Relaxed structures: I4/mmm WSi2(110) on Fm-3m CaF2(111)

3 cells of WSi2(110) on 4 of CaF2(111), with [3-3-1] along [10-1]; the film is strained by −1.5% and −2.2% in the plane and +0.6% along its normal. The learned potential PET-MAD placed the film on the substrate, for up to three pairs of terminations. DFT then relaxed up to 6 Å on each side of the interface, with the rest of the substrate held and the rest of the film rigid, and the same atoms of each slab alone.

The interface (24 Ca, 48 F, 36 Si and 18 W atoms), relaxed in r2SCAN+rVV10:
126
Lattice="7.6747 0 0 -3.8374 6.6465 0 0 0 44.8" pbc="T T F"
F 0.004 0.002 6.795
F 3.842 0.002 6.795
F -1.914 3.325 6.795
F 1.923 3.325 6.795
Ca 1.921 1.106 7.604
Ca 5.758 1.106 7.604
Ca 0.002 4.429 7.604
Ca 3.839 4.429 7.604
F 0.004 2.216 8.394
F 3.842 2.216 8.394
F -1.914 5.539 8.394
F 1.923 5.539 8.394
F 1.919 1.107 9.936
F 5.756 1.107 9.936
F 0 4.431 9.936
F 3.838 4.431 9.936
Ca -0.004 2.215 10.72
Ca 3.834 2.215 10.72
Ca -1.922 5.538 10.72
Ca 1.915 5.538 10.72
F 1.919 3.322 11.509
F 5.756 3.322 11.509
F 0 6.645 11.509
F 3.838 6.645 11.509
F 0 2.216 13.08
F 3.837 2.216 13.08
F -1.919 5.539 13.08
F 1.919 5.539 13.08
Ca 0 0 13.863
Ca 3.837 0 13.863
Ca -1.919 3.323 13.863
Ca 1.919 3.323 13.863
F 1.919 1.108 14.646
F 5.756 1.108 14.646
F 0 4.431 14.646
F 3.837 4.431 14.646
F 0 0 16.213
F 3.837 0 16.213
F -1.919 3.323 16.213
F 1.919 3.323 16.213
Ca 1.919 1.108 16.996
Ca 5.756 1.108 16.996
Ca 0 4.431 16.996
Ca 3.837 4.431 16.996
F 0 2.216 17.78
F 3.837 2.216 17.78
F -1.919 5.539 17.78
F 1.919 5.539 17.78
F 5.748 1.133 19.348
F -0.027 4.421 19.346
F 3.855 4.419 19.328
F 1.923 1.103 19.352
Ca -0.005 2.217 20.1
Ca 3.82 2.206 20.145
Ca 1.93 5.529 20.101
Ca -1.922 5.553 20.142
F 1.93 3.347 20.878
F 0.046 6.613 20.909
F 3.821 6.62 20.877
F 5.684 3.362 20.985
F 0.043 2.185 22.334
F 3.641 2.103 22.542
F 1.99 5.494 22.463
F -1.925 5.753 22.545
Ca 7.633 0.022 23.238
Ca 1.879 3.343 23.242
Ca -1.895 3.306 23.265
Ca 0.105 6.579 23.262
F 5.764 1.142 23.805
F -0.027 4.397 23.805
F 3.964 4.344 24.129
F 1.141 1.548 24.498
Si 3.364 1.697 26.648
Si 5.889 1.761 26.595
Si -0.531 3.935 26.6
Si -1.739 6.155 26.646
W 0.783 1.727 26.676
Si 2.02 3.99 26.695
W 4.584 3.963 26.696
Si 3.279 6.171 26.692
W 0.768 6.167 26.792
Si 0.128 0.637 28.91
Si 5.237 0.624 28.927
W -1.153 2.843 28.933
Si 1.398 2.835 28.91
Si 3.968 2.852 28.906
Si -2.437 5.051 28.905
Si 0.126 5.066 28.927
W 2.667 0.637 28.956
W 2.694 5.053 28.971
W 0.762 1.737 31.219
Si 3.321 1.736 31.215
Si 5.881 1.736 31.216
W 4.604 3.95 31.213
Si -0.515 3.951 31.216
Si 2.044 3.95 31.219
Si -1.795 6.168 31.214
W 0.764 6.167 31.216
Si 3.324 6.167 31.22
Si 0.127 0.632 33.495
W 2.682 0.628 33.494
Si 5.24 0.624 33.493
W -1.155 2.843 33.494
Si 1.403 2.84 33.493
Si 3.965 2.847 33.495
Si -2.435 5.055 33.493
Si 0.127 5.063 33.495
W 2.682 5.059 33.494
W 0.764 1.738 35.708
W 4.602 3.954 35.708
W 0.764 6.169 35.708
Si 3.324 1.741 35.786
Si 5.88 1.735 35.787
Si -0.513 3.957 35.786
Si 2.043 3.95 35.787
Si -1.795 6.166 35.787
Si 3.324 6.172 35.786
W 2.687 0.629 37.925
W -1.15 2.844 37.925
W 2.687 5.06 37.925
Si 5.231 0.608 38.102
Si 0.141 0.651 38.11
Si 1.393 2.824 38.102
Si 3.978 2.866 38.11
Si -2.444 5.039 38.102
Si 0.141 5.082 38.11

The strained slab of I4/mmm WSi2(110) alone (36 Si and 18 W atoms), relaxed in r2SCAN+rVV10:
54
Lattice="7.6747 0 0 -3.8374 6.6465 0 0 0 25.6" pbc="T T F"
Si 3.273 1.728 7.041
Si 5.85 1.76 7.041
Si -0.565 3.943 7.041
Si 2.012 3.975 7.041
Si -1.825 6.191 7.041
Si 3.273 6.159 7.041
W 0.724 1.744 7.193
W 4.561 3.959 7.193
W 0.724 6.175 7.193
Si 0.086 0.639 9.344
Si 5.198 0.631 9.345
Si 1.361 2.847 9.345
Si 3.923 2.855 9.344
Si -2.477 5.062 9.345
Si 0.086 5.07 9.344
W 2.642 0.635 9.392
W -1.195 2.851 9.392
W 2.642 5.066 9.392
Si 3.282 1.744 11.648
Si 5.838 1.74 11.647
Si -0.555 3.959 11.648
Si 2.001 3.955 11.647
Si -1.837 6.171 11.647
Si 3.282 6.175 11.648
W 0.723 1.742 11.651
W 4.56 3.957 11.651
W 0.723 6.173 11.651
Si 0.086 0.637 13.93
W 2.64 0.633 13.929
Si 5.198 0.629 13.928
W -1.197 2.848 13.929
Si 1.361 2.844 13.928
Si 3.923 2.852 13.93
Si -2.477 5.06 13.928
Si 0.086 5.068 13.93
W 2.64 5.064 13.929
W 0.723 1.743 16.143
W 4.56 3.959 16.143
W 0.722 6.174 16.143
Si 3.282 1.746 16.221
Si 5.838 1.74 16.222
Si -0.555 3.962 16.221
Si 2.001 3.955 16.222
Si -1.836 6.171 16.222
Si 3.282 6.177 16.221
W 2.646 0.633 18.359
W -1.192 2.849 18.359
W 2.646 5.064 18.359
Si 5.189 0.613 18.537
Si 0.099 0.656 18.545
Si 1.352 2.829 18.537
Si 3.936 2.871 18.545
Si -2.486 5.044 18.537
Si 0.099 5.087 18.545
